Relaxed surfaces of Zr4Ga3Ge (Pmm2)

Miller indices refer to the conventional cell with roughly a = 3.9 Å, b = 3.9 Å, c = 10.3 Å. A slab's termination, or an adsorbate's site, needn't be the most stable one. Unless it was free, the lattice is the bulk crystal's, which may come from another functional.

A (111) slab (12 Ga, 4 Ge and 16 Zr atoms), relaxed in RPBE with the first 16 atoms held:
32
Lattice="5.534 0 0 2.7319 10.67 0 0 0 23.9126" pbc="T T F"
Ga 1.548 1.878 6.146
Ga 5.654 7.241 6.176
Zr 4.23 2.482 6.542
Zr 2.812 7.84 6.554
Ga 4.113 5.279 6.944
Ge 2.743 10.583 6.919
Zr 1.32 4.588 7.056
Zr 5.499 9.946 7.076
Ga 4.203 1.209 8.934
Ga 2.802 6.5 8.922
Zr 1.436 1.75 9.079
Zr 5.569 7.113 9.087
Zr 4.203 3.903 9.657
Zr 2.802 9.233 9.656
Ga 1.436 4.503 9.818
Ge 5.569 9.824 9.815
Ga 1.487 0.506 11.586
Ga 5.607 5.798 11.567
Zr 4.24 1.04 11.818
Zr 2.827 6.404 11.801
Zr 5.604 8.522 12.326
Zr 1.452 3.193 12.353
Ge 2.824 9.16 12.438
Ga 4.209 3.839 12.469
Zr 1.597 0.34 14.347
Zr 5.712 5.728 14.338
Ga 2.929 5.056 14.503
Ga 7.085 10.392 14.597
Zr 4.259 2.505 14.842
Zr 2.912 7.856 14.801
Ge 5.599 8.388 15.223
Ga 1.426 3.063 15.255

A (111) slab (12 Ga, 4 Ge and 16 Zr atoms), relaxed in RPBE with the first 16 atoms held:
32
Lattice="5.534 0 0 2.7319 10.67 0 0 0 23.9126" pbc="T T F"
Ga 1.426 3.041 6.169
Ge 5.603 8.361 6.182
Zr 4.256 2.474 6.553
Zr 2.914 7.82 6.58
Ga 7.087 10.37 6.85
Ga 2.932 5.032 6.934
Zr 1.601 0.313 7.052
Zr 5.717 5.696 7.061
Ga 4.238 3.786 8.922
Ge 2.837 9.107 8.926
Zr 1.471 3.186 9.083
Zr 5.604 8.515 9.085
Zr 4.238 1.033 9.661
Zr 2.837 6.396 9.654
Ga 1.471 0.491 9.807
Ga 5.604 5.782 9.818
Ga 1.438 4.489 11.571
Ge 5.557 9.807 11.578
Zr 4.218 3.888 11.819
Zr 2.797 9.215 11.775
Zr 1.449 1.753 12.343
Zr 5.577 7.108 12.343
Ga 4.237 1.141 12.442
Ga 2.825 6.447 12.472
Zr 1.324 4.557 14.344
Zr 5.505 9.918 14.327
Ga 4.115 5.257 14.499
Ge 2.748 10.555 14.503
Zr 4.235 2.445 14.844
Zr 2.81 7.809 14.842
Ga 5.655 7.22 15.246
Ga 1.556 1.849 15.267

A (111) slab with H added as an adsorbate (24 Ga, 8 Ge, 1 H and 32 Zr atoms), relaxed in RPBE with the first 32 atoms held:
65
Lattice="-2.802 10.67 0 -11.0679 0 0 0 0 23.9126" pbc="T T F"
Ga -9.519 1.878 6.146
Ga -3.986 1.878 6.146
Ga -10.948 7.241 6.176
Ga -5.414 7.241 6.176
Zr -6.838 2.482 6.542
Zr -1.304 2.482 6.542
Zr -8.256 7.84 6.554
Zr -2.722 7.84 6.554
Ga -6.955 5.279 6.944
Ga -1.421 5.279 6.944
Ge -8.325 10.583 6.919
Ge -2.791 10.583 6.919
Zr -9.748 4.588 7.056
Zr -4.214 4.588 7.056
Zr -11.103 9.946 7.076
Zr -5.569 9.946 7.076
Ga -6.865 1.209 8.934
Ga -1.331 1.209 8.934
Ga -8.266 6.5 8.922
Ga -2.732 6.5 8.922
Zr -9.632 1.75 9.079
Zr -4.098 1.75 9.079
Zr -11.033 7.113 9.087
Zr -5.499 7.113 9.087
Zr -6.865 3.903 9.657
Zr -1.331 3.903 9.657
Zr -8.266 9.233 9.656
Zr -2.732 9.233 9.656
Ga -9.632 4.503 9.818
Ga -4.098 4.503 9.818
Ge -11.033 9.824 9.815
Ge -5.499 9.824 9.815
Ga -9.589 0.498 11.603
Ga -4.055 0.503 11.584
Ga -10.996 5.798 11.566
Ga -5.463 5.796 11.57
Zr -6.835 1.036 11.818
Zr -1.302 1.043 11.814
Zr -8.239 6.394 11.797
Zr -2.706 6.403 11.801
Zr -9.604 3.182 12.344
Zr -4.078 3.191 12.341
Zr -11.005 8.521 12.335
Zr -5.463 8.517 12.329
Ge -8.244 9.146 12.428
Ge -2.717 9.155 12.434
Ga -6.859 3.834 12.477
Ga -1.323 3.84 12.474
Zr -3.941 0.344 14.347
Zr -5.38 5.733 14.34
Zr -10.929 5.757 14.337
Zr -9.447 0.378 14.399
Ga -8.166 5.041 14.501
Ga -2.64 5.059 14.5
Ga -9.489 10.351 14.517
Ga -3.987 10.397 14.585
Zr -6.896 2.453 14.844
Zr -1.365 2.489 14.842
Zr -8.158 7.836 14.792
Zr -2.622 7.861 14.792
Ga -4.172 3.053 15.237
Ga -9.798 3.156 15.215
Ge -10.999 8.381 15.239
Ge -5.475 8.388 15.221
H -8.258 1.284 15.748

A (111) slab with H added as an adsorbate (24 Ga, 8 Ge, 1 H and 32 Zr atoms), relaxed in RPBE with the first 32 atoms held:
65
Lattice="-2.802 10.67 0 -11.0679 0 0 0 0 23.9126" pbc="T T F"
Ga -9.519 1.878 6.146
Ga -3.986 1.878 6.146
Ga -10.948 7.241 6.176
Ga -5.414 7.241 6.176
Zr -6.838 2.482 6.542
Zr -1.304 2.482 6.542
Zr -8.256 7.84 6.554
Zr -2.722 7.84 6.554
Ga -6.955 5.279 6.944
Ga -1.421 5.279 6.944
Ge -8.325 10.583 6.919
Ge -2.791 10.583 6.919
Zr -9.748 4.588 7.056
Zr -4.214 4.588 7.056
Zr -11.103 9.946 7.076
Zr -5.569 9.946 7.076
Ga -6.865 1.209 8.934
Ga -1.331 1.209 8.934
Ga -8.266 6.5 8.922
Ga -2.732 6.5 8.922
Zr -9.632 1.75 9.079
Zr -4.098 1.75 9.079
Zr -11.033 7.113 9.087
Zr -5.499 7.113 9.087
Zr -6.865 3.903 9.657
Zr -1.331 3.903 9.657
Zr -8.266 9.233 9.656
Zr -2.732 9.233 9.656
Ga -9.632 4.503 9.818
Ga -4.098 4.503 9.818
Ge -11.033 9.824 9.815
Ge -5.499 9.824 9.815
Ga -9.58 0.506 11.587
Ga -4.043 0.509 11.588
Ga -10.988 5.805 11.58
Ga -5.458 5.8 11.562
Zr -6.824 1.039 11.813
Zr -1.292 1.035 11.812
Zr -8.233 6.406 11.795
Zr -2.705 6.402 11.799
Zr -9.621 3.193 12.346
Zr -10.999 8.532 12.33
Zr -5.464 8.522 12.33
Zr -4.098 3.193 12.37
Ge -8.246 9.159 12.441
Ge -2.713 9.16 12.439
Ga -1.325 3.839 12.462
Ga -6.869 3.852 12.475
Zr -9.488 0.295 14.349
Zr -5.339 5.74 14.33
Zr -3.945 0.331 14.353
Zr -10.892 5.661 14.374
Ga -8.113 5.044 14.498
Ga -2.607 5.061 14.478
Ga -9.523 10.38 14.599
Ga -3.984 10.408 14.62
Zr -6.677 2.498 14.827
Zr -1.16 2.548 14.839
Zr -8.144 7.845 14.796
Zr -2.613 7.866 14.802
Ga -9.471 2.946 15.234
Ge -10.987 8.346 15.222
Ge -5.462 8.392 15.229
Ga -4.004 3.031 15.267
H -11.031 4.006 15.722

A (111) slab with H added as an adsorbate (24 Ga, 8 Ge, 1 H and 32 Zr atoms), relaxed in RPBE with the first 32 atoms held:
65
Lattice="-2.802 10.67 0 -11.0679 0 0 0 0 23.9126" pbc="T T F"
Ga -9.642 3.041 6.169
Ga -4.108 3.041 6.169
Ge -10.999 8.361 6.182
Ge -5.465 8.361 6.182
Zr -6.812 2.474 6.553
Zr -1.278 2.474 6.553
Zr -8.154 7.82 6.58
Zr -2.62 7.82 6.58
Ga -9.515 10.37 6.85
Ga -3.981 10.37 6.85
Ga -8.136 5.032 6.934
Ga -2.602 5.032 6.934
Zr -9.467 0.313 7.052
Zr -3.933 0.313 7.052
Zr -10.885 5.696 7.061
Zr -5.351 5.696 7.061
Ga -6.83 3.786 8.922
Ga -1.296 3.786 8.922
Ge -8.231 9.107 8.926
Ge -2.697 9.107 8.926
Zr -9.597 3.186 9.083
Zr -4.063 3.186 9.083
Zr -10.998 8.515 9.085
Zr -5.464 8.515 9.085
Zr -6.83 1.033 9.661
Zr -1.296 1.033 9.661
Zr -8.231 6.396 9.654
Zr -2.697 6.396 9.654
Ga -9.597 0.491 9.807
Ga -4.063 0.491 9.807
Ga -10.998 5.782 9.818
Ga -5.464 5.782 9.818
Ga -9.628 4.493 11.587
Ga -4.092 4.492 11.571
Ge -11.044 9.808 11.575
Ge -5.511 9.81 11.579
Zr -6.846 3.887 11.817
Zr -1.315 3.893 11.823
Zr -8.27 9.215 11.777
Zr -2.738 9.225 11.773
Zr -9.63 1.76 12.334
Zr -4.091 1.752 12.335
Zr -5.486 7.114 12.341
Ga -6.835 1.141 12.444
Ga -1.3 1.147 12.45
Zr -11.014 7.107 12.353
Ga -8.233 6.445 12.469
Ga -2.707 6.462 12.455
Zr -4.193 4.565 14.344
Zr -11.061 9.878 14.321
Zr -5.544 9.911 14.326
Zr -9.754 4.522 14.397
Ga -6.947 5.251 14.501
Ga -1.437 5.29 14.46
Ge -13.831 10.569 14.505
Ge -8.289 10.554 14.502
Zr -6.745 2.459 14.844
Zr -8.259 7.803 14.833
Zr -2.722 7.817 14.828
Zr -1.22 2.491 14.856
Ga -9.358 1.768 15.213
Ga -5.41 7.219 15.242
Ga -3.926 1.872 15.25
Ga -10.954 7.226 15.264
H -10.935 3.643 15.767
